Relaxed structures from a DFT study of Al on C's site next to B on C's site in C (Fd-3m)

They can include metastable forms and reference structures, such as a clean host or a free molecule. Learned potentials proposed many of the starting structures, and made any amorphous part.

A periodic cell (AlBC254, charge +1, net moment 1 μB), relaxed in r2SCAN:
256
Lattice="-7.1201 7.1201 7.1201 7.1201 -7.1201 7.1201 7.1201 7.1201 -7.1201" pbc="T T T"
C 7.12 7.116 -7.112
C 6.228 6.225 -6.222
C 7.117 5.34 -5.337
C 5.34 7.118 -5.336
C 6.229 4.448 -4.448
C 4.451 6.23 -4.447
C 6.228 8.01 -4.448
C 4.45 9.789 -4.45
C 3.562 3.561 -3.559
C 5.34 5.339 -3.56
C 3.562 7.123 -3.56
C 7.117 7.121 -3.56
C 5.339 8.9 -3.56
C 2.675 2.672 -2.667
C 4.452 4.45 -2.67
C 8.011 4.447 -2.674
C 2.676 6.238 -2.669
C 6.23 6.229 -2.672
C 4.45 8.011 -2.672
C 3.562 1.781 -1.779
C 1.789 3.565 -1.774
C 5.34 3.557 -1.782
C 8.904 3.555 -1.785
C 3.561 5.341 -1.782
C 7.121 5.335 -1.785
C 5.339 7.119 -1.784
C 3.558 8.901 -1.785
C 2.677 0.892 -0.883
C 6.229 0.891 -0.892
C 9.772 0.884 -0.868
C 13.347 0.883 -0.872
C 0.917 2.679 -0.857
C 4.452 2.669 -0.89
C 8.011 2.666 -0.892
C 11.574 2.661 -0.885
C 6.232 4.443 -0.896
C 2.676 4.454 -0.885
C 0.892 6.238 -0.886
C 4.448 6.23 -0.895
C 8.016 6.223 -0.901
C 2.662 8.012 -0.898
C 6.229 8.01 -0.897
C 0.889 13.348 -0.885
C 3.562 0.004 0
C 7.117 0.002 0
C 10.675 -0.009 0.014
C 1.791 1.779 0.014
C 5.34 1.78 -0.001
C 8.892 1.776 0.009
C 12.46 1.776 0.007
C 0.003 3.563 0.011
C 3.561 3.558 0.001
C 7.121 3.554 -0.004
C 1.778 5.34 0.001
C 5.332 5.328 -0.012
C 8.904 5.334 -0.005
C -0.002 7.122 0.001
C 3.548 7.12 -0.013
C 7.125 7.112 -0.019
C 1.765 8.902 -0.015
C 2.667 -0.883 0.888
C 6.228 -0.883 0.885
C 9.787 -0.893 0.898
C 0.891 0.89 0.896
C 4.451 0.892 0.89
C 8.005 0.89 0.895
C 11.568 0.886 0.897
C -0.89 2.67 0.896
C 2.676 2.67 0.898
C 6.23 2.668 0.889
C 9.791 2.666 0.891
C 4.448 4.444 0.891
C 8.016 4.438 0.883
C 0.892 4.453 0.898
C -0.89 6.235 0.895
C 2.666 6.23 0.891
C 6.242 6.2 0.861
C 0.886 8.012 0.889
C 4.428 8.013 0.867
C -0.892 9.787 0.893
C 2.642 9.796 0.862
C 0.884 11.572 0.889
C 3.525 8.917 1.741
C 3.555 -1.767 1.772
C 7.12 -1.772 1.777
C 10.682 -1.781 1.785
C 1.778 0.002 1.782
C 5.34 0.003 1.779
C 8.898 0.001 1.783
C -0.001 1.779 1.783
C 3.562 1.779 1.783
C 7.117 1.779 1.782
C 10.68 1.778 1.782
C -1.78 3.559 1.782
C 1.778 3.556 1.784
C 5.339 3.556 1.779
C 8.903 3.555 1.779
C -0.002 5.341 1.783
C 3.548 5.327 1.78
C 7.125 5.32 1.773
C -1.78 7.121 1.782
C 1.776 7.119 1.78
C 5.276 7.098 1.758
C -0.002 8.899 1.781
C -1.781 10.674 1.786
C 1.77 10.684 1.774
C 6.227 -2.653 2.664
C 9.797 -2.664 2.673
C 2.652 -2.649 2.665
C 0.885 -0.886 2.671
C 4.448 -0.884 2.667
C 8.011 -0.884 2.671
C 2.67 0.891 2.671
C 6.228 0.891 2.67
C 9.79 0.89 2.671
C 0.888 2.667 2.672
C 4.45 2.668 2.672
C 8.01 2.667 2.67
C -0.892 4.449 2.671
C 2.662 4.441 2.673
C 6.229 4.442 2.671
C 9.795 4.443 2.668
C -2.669 6.229 2.669
C 0.886 6.228 2.672
C 4.428 6.206 2.674
C 8.037 6.199 2.657
C -0.89 8.01 2.671
C 2.663 8.011 2.672
C -2.669 9.788 2.673
C 0.887 9.79 2.668
Al 5.418 8.803 3.463
C 7.147 -3.527 3.566
C 1.772 -1.772 3.557
C 5.34 -1.774 3.557
C 8.911 -1.766 3.56
C 3.56 0.001 3.559
C 7.119 0.003 3.559
C 1.779 1.779 3.56
C 5.339 1.779 3.56
C 8.899 1.78 3.559
C -3.559 3.558 3.559
C -0.005 3.556 3.56
C 3.558 3.555 3.561
C 7.12 3.556 3.56
C -1.781 5.34 3.559
C 1.765 5.325 3.562
C 5.338 5.33 3.563
C 8.91 5.328 3.567
C -3.558 7.119 3.56
C -0.002 7.12 3.56
C 3.525 7.081 3.577
C 7.137 7.096 3.625
C -1.78 8.9 3.56
C 1.778 8.898 3.559
C 0 10.678 3.559
C 4.454 -2.666 4.442
C 2.671 -0.89 4.446
C 0.89 0.889 4.448
C 4.45 0.89 4.449
C 8.008 0.891 4.448
C -0.893 2.669 4.448
C 6.227 2.667 4.449
C 9.789 2.67 4.448
C 0.881 4.443 4.45
C -2.671 4.451 4.447
C -0.892 6.232 4.447
C -2.669 8.012 4.448
C -0.889 9.788 4.449
C 2.674 9.782 4.442
C 8.037 -2.638 4.46
C 6.231 -0.884 4.45
C 2.668 2.667 4.45
C 4.446 4.441 4.455
C 8.008 4.444 4.452
C -4.447 6.23 4.451
C 2.642 6.201 4.456
C 6.225 6.203 4.475
C 0.887 8.008 4.451
C 6.374 -4.324 4.577
C 4.358 7.871 4.572
C 3.563 -1.782 5.337
C 7.123 -1.77 5.344
C 1.783 -0.001 5.335
C 5.34 0.001 5.34
C 8.898 0.003 5.336
C 0 1.779 5.336
C 3.561 1.779 5.338
C 7.115 1.779 5.337
C -1.782 3.562 5.335
C 1.777 3.556 5.339
C 5.338 3.554 5.343
C 8.897 3.558 5.337
C -3.56 5.343 5.336
C -0.004 5.341 5.336
C 3.553 5.325 5.349
C -1.781 7.125 5.334
C 1.77 7.114 5.345
C 0 8.899 5.339
C 7.147 -5.335 5.373
C 5.35 -3.549 5.352
C 7.118 5.325 5.353
C -5.33 7.119 5.352
C 5.317 7.069 5.39
C 3.545 8.878 5.359
C 2.675 -2.676 6.225
C 4.452 -0.89 6.229
C 2.675 0.887 6.224
C 6.228 0.891 6.23
C -2.674 2.674 6.222
C 0.888 2.671 6.224
C 4.449 2.666 6.232
C 8.001 2.669 6.223
C 2.665 4.442 6.235
C 6.227 4.439 6.24
C -4.455 4.454 6.222
C -0.893 4.459 6.22
C -2.67 6.242 6.219
C 0.884 6.228 6.232
C 6.238 -2.648 6.253
C 4.446 6.193 6.269
C 3.563 -3.564 7.119
C 5.34 -1.773 7.128
C 3.564 -0.001 7.117
C -1.783 1.782 7.11
C 1.789 1.786 7.109
C 5.339 1.778 7.121
C -3.567 3.568 7.105
C -0.002 3.572 7.106
C 3.56 3.556 7.123
C 7.116 3.555 7.122
C -5.342 5.341 7.121
C 1.778 5.34 7.121
C 5.336 5.32 7.141
C -1.784 5.361 7.1
C 4.452 -2.672 8.011
C 2.679 -0.897 8.004
C 0.917 0.876 7.98
C 4.451 0.889 8.01
C -0.895 2.695 7.983
C 2.673 2.67 8.011
C 4.45 4.439 8.022
C -2.674 4.489 7.973
C 0.889 4.455 8.009
C 3.564 -1.784 8.899
C 1.796 -0.007 8.893
C 0.017 1.844 8.877
C 3.562 1.779 8.9
C -1.803 3.609 8.85
C 1.79 3.571 8.9
B -0.586 0.588 9.488
C -2.762 2.791 9.652
C 2.675 0.889 9.79
C 0.911 2.69 9.791
C 1.785 1.781 10.681
C -3.575 3.578 10.658
C 0.911 0.89 11.591

A periodic cell (AlBC254), relaxed in r2SCAN:
256
Lattice="-7.1201 7.1201 7.1201 7.1201 -7.1201 7.1201 7.1201 7.1201 -7.1201" pbc="T T T"
C 7.114 5.344 -5.341
C 6.227 4.451 -4.451
C 4.45 6.231 -4.45
C 3.561 3.56 -3.561
C 7.116 3.56 -3.56
C 5.339 5.34 -3.561
C 3.564 7.125 -3.56
C 2.672 2.673 -2.67
C 4.45 4.448 -2.673
C 8.004 4.449 -2.668
C 2.679 6.24 -2.671
C 6.229 6.229 -2.673
C 4.451 8.012 -2.672
C 9.765 2.666 -2.646
C 3.559 1.781 -1.781
C 7.114 1.779 -1.778
C 1.79 3.568 -1.775
C 5.339 3.555 -1.785
C 8.887 3.559 -1.769
C 3.563 5.34 -1.784
C 7.118 5.338 -1.784
C 1.781 7.124 -1.781
C 5.34 7.119 -1.784
C 3.559 8.901 -1.783
C 10.632 1.758 -1.736
C 2.668 0.894 -0.891
C 6.226 0.89 -0.889
C 9.755 0.889 -0.855
C 0.907 2.673 -0.871
C 4.449 2.669 -0.891
C 7.999 2.668 -0.881
C 6.227 4.439 -0.899
C 2.675 4.452 -0.888
C 0.892 6.238 -0.886
C 4.451 6.222 -0.899
C 2.669 8.009 -0.895
C 3.557 0.005 -0.003
C 7.115 0.001 0.003
C 10.671 -0.004 0.012
C 1.787 1.784 0.009
C 5.337 1.78 0
C 8.88 1.777 0.019
C 0.003 3.568 0.012
C 3.561 3.559 0.001
C 7.115 3.556 0.001
C 1.78 5.34 0.002
C 5.342 5.321 -0.018
C -0.002 7.124 0.003
C 3.56 7.109 -0.012
C 1.768 8.895 -0.01
C 2.663 -0.881 0.885
C 6.23 -0.885 0.891
C 9.787 -0.892 0.896
C 13.345 -0.888 0.889
C 0.887 0.894 0.889
C 4.448 0.892 0.89
C 7.999 0.892 0.901
C 11.566 0.89 0.894
C -0.891 2.673 0.894
C 2.673 2.669 0.895
C 6.226 2.669 0.892
C 9.785 2.669 0.896
C 4.45 4.444 0.887
C 8.01 4.444 0.889
C 0.89 4.452 0.896
C -0.893 6.24 0.901
C 2.668 6.226 0.89
C 6.23 6.196 0.856
C 0.884 8.009 0.891
C 4.452 7.986 0.867
C 2.642 9.799 0.864
C 0.88 11.576 0.885
C 5.361 7.076 1.734
C 3.554 -1.764 1.775
C 7.13 -1.768 1.782
C 10.68 -1.781 1.783
C 1.775 0.005 1.779
C 5.338 0.003 1.78
C 8.899 0.004 1.785
C 12.458 0.001 1.781
C -0.002 1.781 1.781
C 3.561 1.781 1.782
C 7.114 1.78 1.785
C 10.679 1.781 1.783
C -1.782 3.56 1.783
C 1.78 3.559 1.783
C 5.338 3.558 1.78
C 8.9 3.558 1.782
C -0.005 5.34 1.785
C 3.558 5.335 1.779
C 7.123 5.329 1.773
C -1.781 7.125 1.785
C 1.766 7.109 1.781
C 3.539 8.836 1.761
C -0.004 8.901 1.78
C -1.782 10.678 1.782
C 1.763 10.685 1.775
C 9.795 -2.667 2.671
C 2.642 -2.643 2.661
C 6.253 -2.646 2.674
C 0.883 -0.884 2.668
C 4.45 -0.884 2.671
C 8.017 -0.88 2.673
C -0.892 0.891 2.669
C 2.668 0.892 2.669
C 6.227 0.893 2.673
C 9.79 0.893 2.672
C -2.671 2.67 2.671
C 0.887 2.669 2.67
C 4.449 2.669 2.671
C 8.008 2.67 2.672
C -0.894 4.448 2.672
C 2.665 4.444 2.671
C 6.229 4.447 2.668
C -2.671 6.231 2.672
C 0.879 6.222 2.673
C 4.447 6.219 2.669
C -0.894 8.012 2.673
C 2.645 7.986 2.674
C -2.671 9.79 2.671
C 0.883 9.789 2.671
C 3.539 -3.54 3.624
C 7.163 -3.514 3.583
C 1.768 -1.77 3.566
C 5.341 -1.772 3.563
C 8.918 -1.761 3.564
C -0.003 0.002 3.559
C 3.559 0.003 3.56
C 7.12 0.005 3.562
C -1.781 1.78 3.56
C 1.779 1.78 3.559
C 5.339 1.781 3.56
C 8.899 1.782 3.56
C -3.559 3.558 3.559
C -0.007 3.555 3.561
C 3.558 3.558 3.56
C 7.118 3.56 3.559
C -1.783 5.34 3.56
C 1.76 5.321 3.564
C 5.336 5.337 3.558
C -0.006 7.119 3.562
C 3.512 7.076 3.583
C -1.782 8.9 3.56
C 1.771 8.898 3.563
C 0.889 0.89 4.447
C 4.451 0.893 4.449
C -0.893 2.668 4.448
C 2.67 2.669 4.447
C 6.228 2.671 4.449
C 9.788 2.671 4.449
C 0.879 4.439 4.449
C -2.672 4.451 4.449
C 8.007 4.451 4.447
C 6.221 6.233 4.442
C -2.672 8.011 4.449
C -0.894 9.788 4.449
C 4.452 -2.646 4.475
C 8.043 -2.636 4.451
C 2.669 -0.885 4.452
C 6.233 -0.882 4.454
C 8.01 0.893 4.45
C 4.446 4.447 4.45
C -0.894 6.229 4.45
C 2.635 6.196 4.451
C 0.881 8.006 4.454
C 6.334 -4.3 4.556
C 4.299 7.905 4.556
C 7.127 -1.765 5.348
C 1.781 0.001 5.336
C 5.34 0.005 5.342
C 0 1.779 5.336
C 3.564 1.78 5.335
C 7.117 1.781 5.338
C -1.782 3.56 5.337
C 1.779 3.556 5.337
C 5.338 3.56 5.339
C 8.895 3.562 5.336
C -3.563 5.344 5.336
C -0.005 5.338 5.339
C 3.551 5.329 5.345
C 7.114 5.344 5.335
C -1.783 7.122 5.338
C 1.764 7.112 5.348
C 7.135 -5.315 5.357
C 5.361 -3.514 5.384
C 3.56 -1.768 5.352
C 5.314 7.104 5.357
C 6.221 -6.222 6.227
C 4.448 -4.449 6.241
C 2.668 -2.669 6.235
C 0.892 -0.893 6.223
C 4.451 -0.88 6.239
C -0.887 0.886 6.223
C 2.679 0.892 6.221
C 6.229 0.893 6.231
C -2.67 2.669 6.224
C 0.897 2.668 6.221
C 4.45 2.67 6.229
C 8.003 2.672 6.225
C -0.89 4.449 6.225
C 2.667 4.444 6.232
C -4.457 4.456 6.221
C 6.225 4.451 6.229
C -2.674 6.236 6.225
C 0.881 6.227 6.234
C 4.445 6.212 6.249
C 6.23 -2.636 6.265
C 7.114 -7.115 7.116
C 5.336 -5.337 7.124
C 3.558 -3.559 7.126
C 1.78 -1.781 7.12
C 5.342 -1.761 7.139
C 0.007 -0.008 7.105
C 3.563 0.004 7.121
C -1.779 1.778 7.113
C 1.798 1.777 7.102
C 5.339 1.782 7.12
C -3.566 3.565 7.105
C 0.01 3.559 7.108
C 3.56 3.558 7.121
C 7.114 3.562 7.117
C -5.346 5.345 7.116
C 1.779 5.339 7.122
C 5.335 5.332 7.129
C -1.776 5.351 7.11
C 4.45 -2.667 8.016
C 2.675 -0.892 8.009
C 0.923 0.889 7.977
C 4.45 0.893 8.012
C -0.867 2.666 7.987
C 2.674 2.669 8.007
C 6.227 2.671 8.01
C 4.449 4.446 8.015
C -2.68 4.477 7.984
C 0.893 4.451 8.01
C 3.561 -1.781 8.902
C 1.79 -0.004 8.893
C 0.043 1.758 8.854
C 3.561 1.781 8.9
C -1.717 3.58 8.881
C 1.784 3.561 8.9
B -2.953 2.951 9.509
C -0.786 0.785 9.64
C 2.673 -2.675 9.791
C 0.907 -0.908 9.787
C 2.672 0.89 9.788
C 0.9 2.671 9.789
Al -1.835 1.834 10.627
C 1.787 -1.788 10.676
C 0.015 -0.016 10.655
C 3.559 0.001 10.679
C 1.782 1.783 10.678
C 2.668 -0.888 11.567
C 0.886 0.898 11.562
C 1.775 0.005 12.455
C 0.883 -0.884 13.345

A periodic cell (AlBC254, charge -1, net moment 1 μB), relaxed in r2SCAN:
256
Lattice="-7.1201 7.1201 7.1201 7.1201 -7.1201 7.1201 7.1201 7.1201 -7.1201" pbc="T T T"
C 7.115 5.343 -5.34
C 5.338 7.121 -5.339
C 6.228 4.45 -4.45
C 4.45 6.231 -4.449
C 3.561 3.56 -3.56
C 7.116 3.56 -3.56
C 5.339 5.34 -3.561
C 3.564 7.125 -3.559
C 2.672 2.672 -2.669
C 9.77 2.673 -2.653
C 4.45 4.448 -2.672
C 8.003 4.452 -2.669
C 2.678 6.239 -2.672
C 6.228 6.231 -2.672
C 4.45 8.012 -2.672
C 3.56 1.781 -1.78
C 7.115 1.779 -1.779
C 1.791 3.567 -1.775
C 5.339 3.555 -1.785
C 8.887 3.558 -1.771
C 3.563 5.34 -1.783
C 7.117 5.338 -1.784
C 1.781 7.124 -1.782
C 5.339 7.119 -1.783
C 3.559 8.901 -1.782
C 10.637 1.759 -1.741
C 2.67 0.892 -0.889
C 6.226 0.891 -0.89
C 9.757 0.891 -0.858
C 0.914 2.671 -0.865
C 4.449 2.669 -0.891
C 8 2.669 -0.882
C 6.227 4.44 -0.899
C 2.675 4.452 -0.888
C 0.891 6.237 -0.887
C 4.45 6.223 -0.899
C 2.667 8.01 -0.896
C 3.558 0.003 -0.003
C 7.115 0.002 0.003
C 10.672 -0.005 0.012
C 1.791 1.784 0.013
C 5.338 1.78 0
C 8.881 1.777 0.018
C 0.004 3.567 0.012
C 3.562 3.559 0.002
C 7.115 3.556 0
C 1.78 5.341 0.002
C 5.342 5.322 -0.018
C -0.003 7.124 0.003
C 3.56 7.111 -0.011
C 1.761 8.901 -0.017
C 2.667 -0.886 0.888
C 6.229 -0.884 0.888
C 9.787 -0.892 0.896
C 13.347 -0.891 0.892
C 0.889 0.892 0.892
C 4.449 0.891 0.89
C 8 0.892 0.9
C 11.567 0.889 0.894
C -0.891 2.672 0.894
C 2.676 2.669 0.897
C 6.226 2.669 0.892
C 9.786 2.669 0.895
C 4.45 4.445 0.887
C 8.01 4.444 0.889
C 0.89 4.452 0.896
C -0.894 6.239 0.9
C 2.668 6.228 0.89
C 6.227 6.198 0.859
C 0.883 8.01 0.888
C 4.446 7.993 0.871
C 2.641 9.78 0.863
C 0.884 11.572 0.888
C 5.36 7.081 1.738
C 3.516 8.86 1.738
C 3.556 -1.77 1.778
C 7.128 -1.769 1.782
C 10.68 -1.782 1.783
C 1.776 0.003 1.78
C 5.338 0.002 1.78
C 8.899 0.004 1.784
C -0.002 1.781 1.781
C 3.562 1.781 1.783
C 7.114 1.78 1.785
C 10.679 1.781 1.782
C -1.782 3.56 1.782
C 1.78 3.559 1.783
C 5.338 3.558 1.78
C 8.9 3.557 1.781
C -0.005 5.34 1.784
C 3.558 5.336 1.78
C 7.124 5.328 1.773
C -1.781 7.125 1.785
C 1.767 7.111 1.782
C -0.004 8.901 1.78
C -1.782 10.677 1.783
C 1.769 10.682 1.778
C 6.246 -2.651 2.667
C 9.793 -2.667 2.671
C 2.641 -2.643 2.681
C 0.879 -0.881 2.671
C 4.449 -0.886 2.67
C 8.016 -0.881 2.671
C -0.894 0.892 2.671
C 2.669 0.891 2.67
C 6.227 0.892 2.672
C 9.79 0.893 2.671
C -2.671 2.669 2.671
C 0.888 2.669 2.671
C 4.45 2.669 2.671
C 8.008 2.67 2.671
C -0.894 4.448 2.671
C 2.666 4.445 2.671
C 6.229 4.446 2.668
C -2.671 6.231 2.671
C 0.88 6.223 2.671
C 4.448 6.221 2.67
C -0.893 8.012 2.672
C 2.649 7.993 2.667
C -2.67 9.789 2.671
C 0.885 9.79 2.67
C 3.516 -3.517 3.6
C 7.158 -3.518 3.581
C 1.761 -1.763 3.56
C 5.34 -1.775 3.561
C 8.917 -1.762 3.563
C -0.006 0.005 3.558
C 3.559 0.002 3.56
C 7.12 0.004 3.561
C -1.782 1.781 3.56
C 1.779 1.78 3.559
C 5.338 1.781 3.56
C 8.899 1.781 3.56
C -3.558 3.557 3.56
C -0.006 3.555 3.561
C 3.559 3.558 3.56
C 7.118 3.559 3.559
C -1.783 5.34 3.56
C 1.761 5.322 3.563
C 5.337 5.337 3.559
C -3.56 7.121 3.559
C -0.005 7.119 3.561
C 3.517 7.081 3.581
C -1.782 8.901 3.56
C 1.774 8.899 3.561
C 8.041 -2.638 4.449
C 0.888 0.891 4.448
C 4.451 0.892 4.448
C 8.008 0.892 4.449
C -0.893 2.668 4.448
C 2.67 2.669 4.448
C 6.227 2.67 4.448
C 9.789 2.67 4.449
C 0.88 4.44 4.448
C 8.009 4.449 4.448
C -2.671 4.45 4.449
C -0.894 6.231 4.449
C 2.637 6.198 4.449
C 6.224 6.228 4.446
C -2.671 8.012 4.448
C -0.893 9.788 4.448
C 4.446 -2.651 4.467
C 2.667 -0.884 4.451
C 6.231 -0.884 4.452
C 4.447 4.446 4.451
C 0.883 8.008 4.452
C 6.35 -4.307 4.572
C 4.305 7.889 4.572
C 3.56 -1.769 5.349
C 7.125 -1.766 5.347
C 1.781 0.002 5.336
C 5.339 0.004 5.341
C 0 1.779 5.337
C 3.564 1.78 5.335
C 7.114 1.782 5.336
C -1.782 3.56 5.338
C 1.779 3.556 5.337
C 5.338 3.559 5.34
C 8.896 3.56 5.337
C -3.562 5.343 5.337
C -0.005 5.338 5.339
C 3.552 5.328 5.345
C 7.116 5.341 5.337
C -1.783 7.125 5.336
C 1.765 7.114 5.347
C 7.145 -5.314 5.367
C 5.36 -3.518 5.379
C 5.313 7.094 5.367
C 6.224 -6.225 6.233
C 4.448 -4.449 6.239
C 2.668 -2.669 6.233
C 0.891 -0.893 6.224
C 4.45 -0.881 6.238
C -0.889 0.888 6.225
C 2.678 0.892 6.221
C 6.228 0.892 6.23
C -2.671 2.67 6.227
C 0.896 2.669 6.221
C 4.45 2.67 6.229
C 7.999 2.669 6.221
C 2.667 4.444 6.232
C 6.227 4.449 6.231
C -4.453 4.452 6.226
C -0.891 4.452 6.224
C -2.671 6.24 6.221
C 0.882 6.227 6.233
C 6.227 -2.638 6.262
C 4.448 6.205 6.255
C 7.116 -7.117 7.119
C 5.337 -5.338 7.124
C 3.558 -3.56 7.124
C 1.78 -1.782 7.119
C 5.342 -1.762 7.138
C 0.005 -0.006 7.107
C 3.563 0.004 7.12
C -1.78 1.779 7.115
C 1.796 1.777 7.103
C 5.339 1.781 7.12
C -3.564 3.562 7.111
C 0.008 3.558 7.109
C 3.56 3.557 7.122
C 7.115 3.56 7.117
C -5.344 5.342 7.118
C 1.778 5.338 7.122
C 5.335 5.328 7.133
C -1.782 5.358 7.103
C 4.45 -2.667 8.015
C 2.675 -0.892 8.009
C 0.921 0.891 7.979
C 4.45 0.893 8.012
C -0.874 2.673 7.991
C 2.673 2.669 8.008
C 6.228 2.67 8.01
C 4.45 4.443 8.017
C -2.661 4.477 7.983
C 0.891 4.451 8.01
C 3.562 -1.782 8.901
C 1.791 -0.005 8.893
C 0.038 1.759 8.858
C 3.561 1.781 8.9
C -1.742 3.603 8.858
C 1.782 3.56 8.9
C -0.77 0.769 9.647
B -2.87 2.869 9.592
C 2.676 -2.677 9.791
C 0.914 -0.915 9.79
C 2.672 0.889 9.788
C 0.897 2.671 9.79
C 1.791 -1.793 10.676
C 0.025 -0.026 10.655
Al -1.799 1.797 10.663
C 1.782 1.782 10.679
C 2.67 -0.891 11.568
C 0.891 0.895 11.566
C 1.777 0.003 12.457
C 0.886 -0.887 13.347
